Relaxed structures from a DFT study of gaseous SF5Cl; name: chloropentafluorosulfur

They can include metastable forms and fragments. An ion may have rearranged or come apart. Learned potentials proposed many of the starting structures.

The neutral form of SF5Cl (1 Cl, 5 F and 1 S atoms, singlet), relaxed in ωB97X-D3(BJ):
7
pbc="F F F"
S 0.019 -0.031 0.045
F -1.051 -1.156 -0.241
F 1.056 -0.779 -0.883
F 1.099 1.077 0.359
F -1.004 0.698 1.001
F 0.544 -0.866 1.272
Cl -0.662 1.056 -1.554

The cation of SF5Cl (1 Cl, 5 F and 1 S atoms, charge +1, doublet), relaxed in ωB97X-D3(BJ):
7
pbc="F F F"
S 0.048 -0.163 0.231
F -0.995 -1.049 -0.467
F 1.127 -0.775 -0.671
F 1.014 0.989 0.552
F -1.098 0.677 0.81
F 0.297 -1.014 1.441
Cl -0.392 1.335 -1.896

The anion of SF5Cl (1 Cl, 5 F and 1 S atoms, charge -1, doublet), relaxed in ωB97X-D3(BJ):
7
pbc="F F F"
S 0.017 -0.041 0.066
F -1.18 -1.164 -0.217
F 1.113 -1.022 -0.719
F 1.256 0.987 0.5
F -1.038 0.845 1.003
F 0.362 -0.872 1.395
Cl -0.529 1.267 -2.028
